Relaxed structures from a DFT study of interstitial N in a stack of orthorhombic Hf0.5Zr0.5O2 between TiN(111) electrodes with 5.6 more O per nm²

They can include metastable forms and reference structures, such as a clean host or a free molecule. Learned potentials proposed many of the starting structures, and made any amorphous part.

A periodic cell (Hf36N61O162Ti80Zr36), relaxed in r2SCAN:
375
Lattice="15.1531 0 0 0 10.5307 0 -0.4786 1.3889 25.1728" pbc="T T T"
Ti 1.733 2.517 0.031
Ti 4.69 2.537 0.035
Ti 7.691 2.489 0.034
Ti 9.211 5.033 0.024
Ti 6.184 5.184 0.003
Ti 4.69 7.822 0.026
Ti 7.735 7.759 0.007
Ti 10.744 7.761 0.013
Ti 6.203 10.426 -0.002
Ti 3.195 5.112 0.08
Ti 0.312 5.261 0.056
Ti 1.705 7.808 0.066
Ti 9.178 10.299 0.052
Ti 3.185 10.378 0.071
N 13.778 0.848 1.032
N 10.788 5.964 1.031
N 13.794 6.077 1.027
N 10.708 0.727 1.12
N 1.69 0.78 1.147
N 4.707 0.768 1.146
N 0.17 3.425 1.051
N 6.213 3.417 1.131
N 12.258 3.409 1.055
N 7.721 6.009 1.13
N 0.17 8.728 1.113
N 6.219 8.669 1.128
N 12.276 8.689 1.078
N 7.7 0.748 1.154
N 9.204 3.329 1.167
N 3.205 3.394 1.181
N 4.713 6.05 1.152
N 1.736 6.076 1.202
N 9.241 8.594 1.154
N 3.208 8.667 1.185
Ti 13.824 4.281 2.243
Ti 9.222 1.625 2.328
Ti 0.15 1.687 2.273
Ti 3.18 1.663 2.321
Ti 6.215 1.653 2.331
Ti 12.289 1.675 2.251
Ti 1.724 4.311 2.348
Ti 4.726 4.266 2.335
Ti 7.69 4.271 2.341
Ti 10.752 4.265 2.253
Ti 3.199 6.934 2.335
Ti 6.231 6.924 2.333
Ti 9.248 6.888 2.295
Ti 12.283 6.906 2.261
Ti 0.155 6.958 2.297
Ti 4.72 9.546 2.343
Ti 7.72 9.517 2.332
Ti 10.765 9.499 2.293
Ti 13.785 9.527 2.294
Ti 1.674 9.566 2.323
N 1.661 2.543 3.545
N 10.761 2.522 3.529
N 13.788 2.547 3.507
N 9.246 5.13 3.545
N 0.15 5.176 3.525
N 12.282 5.162 3.496
N 10.769 7.774 3.538
N 13.787 7.807 3.519
N 12.276 10.446 3.506
N 0.143 10.459 3.524
N 4.707 2.517 3.584
N 7.725 2.504 3.586
N 6.214 5.148 3.586
N 3.202 5.172 3.579
N 1.671 7.819 3.563
N 4.721 7.79 3.59
N 7.737 7.763 3.579
N 3.193 10.438 3.57
N 6.219 10.407 3.584
N 9.236 10.398 3.561
Ti 12.288 3.428 4.748
Ti 7.715 0.732 4.838
Ti 1.652 0.795 4.791
Ti 4.705 0.764 4.823
Ti 10.752 0.766 4.781
Ti 13.793 0.784 4.757
Ti 0.137 3.426 4.762
Ti 3.188 3.412 4.817
Ti 6.225 3.374 4.846
Ti 9.247 3.401 4.797
Ti 4.707 6.027 4.82
Ti 7.723 5.999 4.827
Ti 10.757 6.036 4.776
Ti 13.795 6.049 4.758
Ti 1.65 6.063 4.798
Ti 6.225 8.638 4.846
Ti 0.147 8.698 4.774
Ti 3.193 8.682 4.822
Ti 9.242 8.664 4.797
Ti 12.29 8.688 4.758
N 12.28 1.687 5.941
N 10.761 4.313 5.931
N 12.282 6.947 5.946
N 10.763 9.575 5.932
N 9.259 1.63 5.982
N 0.152 1.666 5.972
N 3.185 1.681 5.973
N 7.742 4.232 6.045
N 1.659 4.314 5.956
N 4.686 4.269 5.993
N 13.78 4.312 5.953
N 0.154 6.933 5.979
N 3.181 6.948 5.969
N 9.258 6.894 5.982
N 4.69 9.538 6
N 7.742 9.496 6.046
N 1.661 9.579 5.958
N 13.781 9.578 5.956
N 6.204 1.597 6.052
N 6.209 6.863 6.05
Ti 10.784 2.592 7.031
Ti 13.795 2.568 7.048
Ti 12.23 5.188 7.026
Ti 13.792 7.829 7.046
Ti 10.785 7.856 7.032
Ti 12.233 10.463 7.023
Ti 7.745 2.442 7.114
Ti 1.693 2.577 7.053
Ti 4.678 2.556 7.108
Ti 6.196 5.073 7.122
Ti 0.152 5.161 7.063
Ti 3.167 5.211 7.059
Ti 9.275 5.16 7.092
Ti 7.749 7.706 7.114
Ti 1.699 7.841 7.055
Ti 4.672 7.809 7.111
Ti 6.202 10.334 7.122
Ti 0.152 10.437 7.063
Ti 9.28 10.424 7.092
Ti 3.153 10.475 7.059
O 1.626 0.847 8.329
O 10.765 0.855 8.26
O 3.172 3.485 8.293
O 12.313 3.484 8.31
O 1.625 6.112 8.329
O 10.759 6.139 8.272
O 3.173 8.749 8.299
O 12.321 8.76 8.292
O 4.574 0.622 8.537
O 7.565 0.619 8.524
O 13.963 0.797 8.502
O 6.347 3.232 8.519
O 9.363 3.26 8.515
O -0.011 3.425 8.502
O 4.569 5.897 8.525
O 7.567 5.874 8.503
O 13.976 6.061 8.509
O 6.363 8.514 8.531
O 9.366 8.518 8.512
O -0.024 8.692 8.517
Hf 0.475 1.779 9.786
Hf 13.454 4.423 9.777
Hf 0.473 7.039 9.794
Hf 13.459 9.677 9.771
Hf 5.863 1.553 9.906
Hf 8.038 4.189 9.874
Hf 5.85 6.819 9.903
Hf 8.02 9.458 9.863
Hf 10.607 1.941 9.997
Hf 3.298 4.576 10.036
Hf 10.577 7.194 10.024
Hf 3.309 9.84 10.04
O 1.838 3.174 10.648
O 12.077 5.788 10.596
O 12.084 11.073 10.61
O 9.246 5.738 10.709
O 1.84 8.439 10.654
O 9.3 11.062 10.742
O 4.604 3.13 10.782
O 12.012 3.255 10.829
O 4.62 8.41 10.797
O 12.014 8.527 10.806
O 1.912 0.636 10.87
O 7.213 2.591 10.937
O 6.648 5.188 10.895
O 1.903 5.899 10.869
O 7.227 7.823 10.93
O 6.707 10.486 10.957
O 14.507 3.185 11.107
O 14.563 5.819 11.134
O 14.505 8.443 11.125
O 14.572 11.071 11.112
O 9.478 3.291 11.239
O 9.436 8.634 11.182
O 4.444 0.669 11.265
O 4.426 5.942 11.259
Zr 13.04 1.912 12.126
Zr 3.07 2.12 12.103
Zr 10.846 4.697 12.073
Zr 3.076 7.387 12.11
Zr 10.847 10.012 12.053
Zr 0.899 4.561 12.18
O 10.661 6.818 12.243
Zr 13.039 7.211 12.152
Zr 0.904 9.826 12.176
Zr 8.423 1.682 12.411
Zr 5.46 4.338 12.435
Zr 8.452 7.013 12.427
Zr 5.445 9.629 12.471
O 12.39 5.646 13.343
O 1.653 3.079 13.447
O 11.815 3.202 13.363
O 7.058 5.778 13.423
O 2.123 5.86 13.437
O 6.885 8.401 13.441
O 11.904 8.548 13.399
O 12.286 10.988 13.398
O 6.856 3.131 13.471
O 1.65 8.352 13.456
O 7.003 11.037 13.474
O 2.102 11.119 13.455
O 9.58 10.547 13.643
O 4.316 2.678 13.687
O 9.626 5.222 13.725
O 4.328 7.955 13.698
O 14.199 2.448 13.832
O -0.204 5.085 13.891
O 14.202 7.713 13.856
O -0.249 10.365 13.857
O 9.209 2.594 14.041
O 4.687 5.258 14.082
O 9.209 7.894 14.097
O 4.659 10.528 14.121
Hf 10.884 1.602 14.585
Hf 13.248 4.193 14.62
Hf 10.928 6.884 14.552
Hf 0.707 1.575 14.71
Hf 3.021 4.243 14.691
Hf 8.084 4.255 14.729
Hf 0.72 6.839 14.704
Hf 5.827 6.892 14.745
Hf 2.994 9.513 14.713
Hf 8.075 9.543 14.741
Hf 13.252 9.499 14.681
Hf 5.8 1.647 14.776
O 11.837 2.972 15.845
O 12.18 5.607 15.806
O 11.853 8.227 15.877
O 12.155 10.858 15.889
O 1.749 2.938 15.968
O 6.786 2.995 16.033
O 2.069 5.577 15.977
O 7.106 5.621 15.985
O 1.752 8.205 15.983
O 6.787 8.267 16.003
O 2.05 10.847 16.01
O 7.101 10.901 16.007
O 9.787 1.08 16.331
O 9.805 6.362 16.283
O 14.806 1.022 16.396
O 4.13 3.715 16.387
O 9.149 3.731 16.431
O 14.234 3.688 16.355
O -0.312 6.32 16.411
O 4.112 8.986 16.416
O 14.25 8.969 16.426
O 4.744 1.132 16.52
O 4.758 6.4 16.488
O 9.132 9.026 16.466
Zr 13.165 1.947 17.145
Zr 10.83 4.609 17.102
Zr 8.206 7.203 17.25
Zr 13.213 7.23 17.183
Zr 10.795 9.858 17.197
Zr 3.091 1.977 17.342
Zr 8.199 1.977 17.275
Zr 0.69 4.568 17.259
Zr 5.729 4.594 17.331
Zr 3.112 7.227 17.301
Zr 0.691 9.877 17.345
Zr 5.722 9.875 17.297
O 11.824 3.255 18.399
O 12.158 5.872 18.365
O 11.836 8.51 18.433
O 7.096 5.968 18.547
O 12.158 11.16 18.488
O 1.766 3.346 18.564
O 6.847 3.34 18.632
O 2.052 5.937 18.583
O 1.747 8.569 18.616
O 6.776 8.582 18.612
O 2.023 11.233 18.638
O 7.113 11.208 18.557
O 14.269 2.607 18.734
O 9.732 5.244 18.764
O 14.778 5.28 18.898
O 9.194 7.871 18.941
O 14.243 7.898 18.921
O 9.754 10.49 18.91
O 9.217 2.599 18.977
O 4.195 2.653 18.992
O 4.673 5.254 18.995
O 4.146 7.902 19.009
O 4.683 10.525 19.007
O 14.788 10.527 19.029
Hf 13.168 4.267 19.653
Hf 10.843 6.876 19.668
Hf 13.131 9.575 19.727
Hf 5.816 1.725 19.799
Hf 10.849 1.683 19.752
Hf 0.669 6.93 19.786
Hf 5.769 6.954 19.797
Hf 8.172 9.575 19.801
Hf 0.572 1.806 19.896
Hf 3.043 4.324 19.908
Hf 8.284 4.361 19.881
Hf 3.094 9.602 19.866
O 11.95 2.979 20.914
O 12.148 5.661 20.857
O 1.923 2.852 21.047
O 14.592 3.469 21.003
O 11.735 8.293 20.952
O 7.041 5.583 21.105
O 7.114 10.849 21.106
O 12.162 10.929 21.099
O 6.806 2.987 21.227
O 1.937 5.605 21.19
O 9.595 6.129 21.165
O 1.615 8.235 21.216
O 6.776 8.208 21.236
O 2.134 10.806 21.274
O 4.642 6.265 21.415
O 14.628 6.371 21.381
O 14.093 8.995 21.428
O 4.767 11.541 21.441
O 9.715 11.486 21.353
O 9.317 3.56 21.46
O 9.199 8.853 21.467
O 4.179 3.634 21.554
O 4.11 8.856 21.555
O -0.322 11.537 21.567
Zr 8.222 1.926 22.25
Zr 10.792 9.849 22.207
Zr 3.173 1.899 22.278
Zr 3.042 7.089 22.299
Zr 8.235 7.078 22.253
Zr 13.07 7.349 22.333
Zr 0.556 9.822 22.299
Zr 13.251 2.158 22.398
Zr 10.998 4.616 22.38
Zr 5.665 4.688 22.416
Zr 5.688 9.882 22.382
Zr 0.004 4.789 22.53
O 13.122 4.201 22.782
O 11.438 6.508 23.171
O 11.965 8.855 23.655
N 11.512 2.848 23.821
O 9.583 5.194 23.831
O 7.046 5.799 23.787
O 7.156 10.947 23.814
O -0.187 3.033 23.874
O 5.714 3.167 23.931
O 1.328 5.71 23.923
O 4.212 5.682 23.895
O 13.777 6.029 23.895
O 5.715 8.436 23.945
O -0.222 8.493 23.889
O 4.236 10.919 23.901
O 13.369 11.149 23.913
O 8.574 2.802 24.041
O 2.759 2.942 24.016
O 8.723 8.135 23.984
O 2.718 8.236 24.001
O 10.155 10.813 23.964
O 1.244 10.913 23.972
Ti 13.163 3.993 24.875
Ti 10.256 3.811 25.118
Ti 11.879 6.486 25.09
Ti 13.338 9.322 25.109
Ti 11.745 11.886 25.099
Ti -0.288 11.88 25.164

A periodic cell (Hf36N61O162Ti80Zr36), relaxed in r2SCAN:
375
Lattice="15.1531 0 0 0 10.5307 0 -0.4786 1.3889 25.1728" pbc="T T T"
Ti 1.739 2.518 0.048
Ti 7.706 2.505 0.026
Ti 4.668 2.56 0.044
Ti 9.121 5.026 0.023
Ti 6.17 5.178 0.015
Ti 1.734 7.774 0.04
Ti 4.668 7.827 0.042
Ti 7.707 7.764 0.02
Ti 9.11 10.296 0.021
Ti 6.165 10.441 0.016
Ti 3.226 5.096 0.083
Ti 3.228 10.361 0.086
N 13.8 0.845 1.031
N 12.266 3.494 1.034
N 10.721 6.031 1.048
N 13.782 6.103 1.007
N 12.26 8.753 0.99
N 1.694 0.774 1.141
N 10.707 0.767 1.056
N 0.193 3.442 1.083
N 6.202 3.419 1.145
N 1.69 6.037 1.139
N 0.189 8.708 1.08
N 6.204 8.683 1.143
N 4.699 0.792 1.171
N 7.689 0.764 1.156
N 3.199 3.398 1.203
N 9.198 3.354 1.177
N 7.694 6.029 1.155
N 4.699 6.056 1.168
N 9.198 8.624 1.175
N 3.194 8.66 1.199
Ti 13.803 4.337 2.231
Ti 13.778 9.602 2.209
Ti 0.135 1.682 2.28
Ti 3.188 1.674 2.339
Ti 6.208 1.66 2.337
Ti 9.222 1.652 2.304
Ti 12.297 1.728 2.284
Ti 1.688 4.302 2.32
Ti 10.728 4.284 2.278
Ti 0.116 6.939 2.263
Ti 3.186 6.942 2.339
Ti 6.208 6.928 2.335
Ti 9.233 6.914 2.299
Ti 12.299 6.97 2.273
Ti 10.757 9.541 2.253
Ti 1.673 9.56 2.314
Ti 4.7 4.279 2.356
Ti 7.694 4.284 2.357
Ti 4.7 9.547 2.358
Ti 7.706 9.543 2.354
N 10.757 2.546 3.529
N 1.655 2.552 3.549
N 13.788 2.573 3.506
N 0.141 5.196 3.517
N 12.272 5.203 3.492
N 1.652 7.815 3.545
N 10.761 7.812 3.522
N 13.784 7.838 3.499
N 0.139 10.461 3.515
N 12.273 10.468 3.487
N 4.699 2.531 3.598
N 7.723 2.518 3.589
N 3.184 5.181 3.579
N 6.202 5.157 3.594
N 9.229 5.158 3.558
N 4.699 7.796 3.597
N 7.724 7.782 3.587
N 3.182 10.444 3.577
N 6.205 10.42 3.593
N 9.231 10.423 3.554
Ti 12.283 3.454 4.747
Ti 12.282 8.716 4.74
Ti 1.648 0.807 4.791
Ti 4.702 0.775 4.833
Ti 7.705 0.754 4.84
Ti 10.745 0.788 4.767
Ti 13.789 0.792 4.758
Ti 0.13 3.442 4.759
Ti 3.172 3.425 4.825
Ti 9.246 3.421 4.799
Ti 4.701 6.04 4.83
Ti 7.709 6.019 4.837
Ti 1.644 6.073 4.789
Ti 10.75 6.058 4.77
Ti 13.787 6.061 4.764
Ti 0.134 8.708 4.753
Ti 3.174 8.691 4.823
Ti 9.244 8.688 4.797
Ti 6.218 3.384 4.853
Ti 6.218 8.65 4.853
N 12.275 1.706 5.933
N 10.759 4.336 5.927
N 12.276 6.97 5.938
N 10.764 9.599 5.92
N 13.776 9.589 5.948
N 9.255 1.644 5.986
N 0.144 1.681 5.968
N 3.176 1.693 5.977
N 7.736 4.247 6.047
N 1.644 4.326 5.952
N 4.677 4.28 6.006
N 13.774 4.328 5.957
N 0.145 6.948 5.969
N 9.256 6.912 5.986
N 3.173 6.959 5.974
N 4.678 9.547 6.009
N 7.737 9.511 6.046
N 1.645 9.589 5.951
N 6.196 1.611 6.054
N 6.199 6.877 6.053
Ti 10.78 2.613 7.03
Ti 13.785 2.583 7.045
Ti 12.221 5.209 7.024
Ti 10.783 7.882 7.031
Ti 13.787 7.853 7.041
Ti 12.229 10.479 7.016
Ti 7.736 2.458 7.114
Ti 1.684 2.591 7.055
Ti 4.67 2.559 7.113
Ti 6.193 5.091 7.124
Ti 0.15 5.185 7.06
Ti 3.142 5.222 7.063
Ti 9.272 5.169 7.095
Ti 7.74 7.719 7.116
Ti 4.666 7.819 7.111
Ti 1.683 7.853 7.055
Ti 6.197 10.354 7.124
Ti 9.281 10.426 7.09
Ti 0.147 10.452 7.058
Ti 3.136 10.485 7.061
O 1.62 0.855 8.325
O 10.764 0.868 8.254
O 3.165 3.495 8.297
O 12.307 3.499 8.31
O 1.619 6.122 8.331
O 10.76 6.154 8.27
O 3.166 8.758 8.297
O 12.317 8.778 8.287
O 4.568 0.632 8.542
O 7.554 0.629 8.533
O 13.964 0.807 8.503
O 6.351 3.241 8.529
O 9.362 3.274 8.511
O -0.016 3.433 8.508
O 4.563 5.906 8.532
O 7.554 5.887 8.517
O 13.975 6.072 8.517
O 6.366 8.522 8.542
O 9.365 8.534 8.506
O -0.026 8.701 8.521
Hf 0.482 1.781 9.788
Hf 13.464 4.421 9.775
Hf 0.473 7.041 9.799
Hf 13.466 9.677 9.767
Hf 5.873 1.552 9.908
Hf 8.039 4.187 9.877
Hf 5.86 6.814 9.905
Hf 8.022 9.457 9.863
Hf 10.618 1.942 9.995
Hf 3.308 4.574 10.042
Hf 10.583 7.189 10.026
Hf 3.319 9.838 10.04
O 12.083 5.781 10.6
O 12.093 11.075 10.602
O 1.847 3.172 10.655
O 9.25 5.736 10.709
O 1.846 8.437 10.655
O 9.31 11.058 10.734
O 4.612 3.128 10.788
O 12.025 3.252 10.833
O 4.623 8.405 10.796
O 12.021 8.521 10.801
O 1.922 0.632 10.864
O 7.216 2.595 10.947
O 6.662 5.194 10.911
O 1.908 5.895 10.872
O 7.219 7.834 10.947
O 6.722 10.494 10.968
O 14.518 3.185 11.114
O 14.569 5.815 11.141
O 14.507 8.441 11.129
O 14.582 11.069 11.113
O 9.487 3.288 11.235
O 9.44 8.624 11.178
O 4.455 0.662 11.267
O 4.436 5.935 11.266
Zr 10.856 10.008 12.043
Zr 13.053 1.91 12.127
Zr 3.083 2.112 12.105
Zr 10.857 4.687 12.079
Zr 3.083 7.38 12.109
Zr 0.906 4.554 12.184
O 10.671 6.804 12.245
Zr 13.041 7.199 12.152
Zr 0.914 9.82 12.173
Zr 8.437 1.673 12.41
Zr 5.475 4.331 12.444
Zr 8.456 7.003 12.425
Zr 5.466 9.616 12.468
O 11.835 3.199 13.374
O 12.398 5.637 13.366
O 7.072 5.769 13.432
O 2.131 5.851 13.444
O 11.909 8.535 13.394
O 12.302 10.974 13.375
O 2.116 11.111 13.442
O 1.665 3.071 13.45
O 6.867 3.121 13.483
O 1.658 8.34 13.454
O 6.896 8.393 13.457
O 7.025 11.028 13.482
O 9.596 10.535 13.632
O 4.326 2.666 13.699
O 9.64 5.21 13.732
O 4.342 7.938 13.697
O 14.208 2.441 13.851
O -0.192 5.066 13.912
O 14.214 7.693 13.85
O -0.233 10.357 13.864
O 9.23 2.587 14.033
O 4.703 5.246 14.095
O 9.22 7.877 14.094
O 4.678 10.519 14.114
Hf 10.91 1.595 14.58
Hf 13.259 4.18 14.649
Hf 10.93 6.863 14.558
Hf 0.725 1.566 14.704
Hf 3.033 4.238 14.69
Hf 8.104 4.238 14.737
Hf 0.726 6.826 14.709
Hf 3.021 9.498 14.696
Hf 8.095 9.533 14.748
Hf 13.26 9.483 14.663
Hf 5.823 1.631 14.779
Hf 5.847 6.885 14.755
O 12.193 5.593 15.841
O 11.865 2.951 15.866
O 11.857 8.216 15.869
O 12.187 10.854 15.856
O 1.763 2.936 15.972
O 6.804 2.977 16.046
O 2.09 5.575 15.985
O 7.126 5.607 15.989
O 1.764 8.197 15.975
O 6.802 8.249 16.02
O 2.076 10.84 15.98
O 7.112 10.877 16.018
O 9.794 1.056 16.291
O 9.817 6.34 16.299
O -0.307 1.023 16.414
O 4.142 3.702 16.405
O 9.167 3.71 16.438
O 14.251 3.68 16.408
O -0.295 6.297 16.433
O 14.253 8.939 16.404
O 4.13 8.97 16.414
O 4.765 1.116 16.524
O 4.781 6.384 16.502
O 9.152 8.998 16.453
Zr 10.828 4.592 17.143
Zr 13.205 1.937 17.177
Zr 13.202 7.198 17.174
Zr 10.825 9.847 17.156
Zr 8.219 1.935 17.285
Zr 3.122 1.962 17.308
Zr 0.715 4.568 17.281
Zr 5.761 4.585 17.321
Zr 3.133 7.219 17.299
Zr 8.227 7.203 17.267
Zr 0.715 9.83 17.284
Zr 5.744 9.85 17.328
O 11.839 3.227 18.421
O 12.172 5.861 18.417
O 11.842 8.489 18.43
O 12.17 11.127 18.409
O 1.769 3.286 18.591
O 2.07 5.909 18.584
O 7.107 5.947 18.553
O 1.769 8.547 18.586
O 6.817 8.575 18.636
O 2.063 11.176 18.584
O 7.104 11.209 18.57
O 6.821 3.317 18.651
O 9.745 5.225 18.808
O 9.739 10.493 18.814
O 14.263 2.569 18.881
O 14.264 7.833 18.883
O 9.226 7.861 18.947
O 4.158 2.614 19.027
O 9.222 2.597 18.959
O -0.332 5.203 18.965
O 4.686 5.226 19.004
O 4.159 7.88 19.022
O -0.336 10.47 18.962
O 4.687 10.49 19.021
Hf 10.872 1.644 19.703
Hf 13.154 4.262 19.7
Hf 10.866 6.9 19.717
Hf 13.155 9.527 19.695
Hf 0.684 1.689 19.796
Hf 5.794 1.69 19.827
Hf 5.792 6.947 19.816
Hf 0.693 6.95 19.782
Hf 8.233 9.586 19.838
Hf 3.081 4.311 19.88
Hf 8.256 4.325 19.861
Hf 3.076 9.573 19.88
O 12.191 5.63 20.947
O 12.166 10.885 20.92
O 11.805 2.97 20.985
O 11.797 8.235 21.006
O 7.05 5.555 21.109
O 7.06 10.821 21.115
O 1.668 2.975 21.19
O 2.021 5.603 21.189
O 9.633 6.149 21.203
O 1.667 8.239 21.181
O 2.019 10.872 21.188
O 9.649 11.426 21.208
O 6.757 2.93 21.27
O 6.746 8.194 21.258
O 14.153 3.664 21.36
O -0.383 6.332 21.396
O 4.663 6.257 21.433
O 14.143 8.927 21.364
O 4.671 11.527 21.444
O -0.396 11.606 21.4
O 9.23 3.551 21.481
O 9.208 8.813 21.46
O 4.099 3.604 21.568
O 4.094 8.874 21.57
Zr 8.221 7.095 22.249
Zr 8.23 1.835 22.257
Zr 3.071 1.878 22.298
Zr 10.881 4.624 22.319
Zr 3.07 7.148 22.292
Zr 10.845 9.9 22.254
Zr 13.15 1.982 22.395
Zr 5.657 4.645 22.413
Zr 0.396 4.673 22.363
Zr 13.2 7.229 22.368
Zr 5.662 9.91 22.411
Zr 0.385 9.96 22.362
O 11.643 6.346 23.282
O 11.663 11.495 23.274
O 13.997 5.536 23.648
O 11.878 8.783 23.734
O 14.018 10.802 23.658
N 11.847 3.402 23.813
O 9.556 5.282 23.81
O 7.009 5.753 23.807
O -0.262 8.311 23.838
O 9.532 10.546 23.787
O 6.997 11.018 23.811
O -0.232 3.06 23.852
O 1.419 5.689 23.941
O 4.221 5.671 23.915
O 4.219 10.938 23.917
O 1.428 10.954 23.936
O 8.613 2.81 24.014
O 2.746 2.961 24.021
O 5.689 3.177 23.966
O 8.631 8.069 24.004
O 2.744 8.224 24.02
O 5.691 8.439 23.961
Ti 13.327 3.978 25.03
Ti 11.759 1.513 25.108
Ti 10.254 3.919 25.138
Ti -0.251 6.589 25.112
Ti 13.361 9.296 25.06
Ti -0.245 11.867 25.111
Ti 11.759 6.648 25.168
Ti 10.21 9.222 25.152
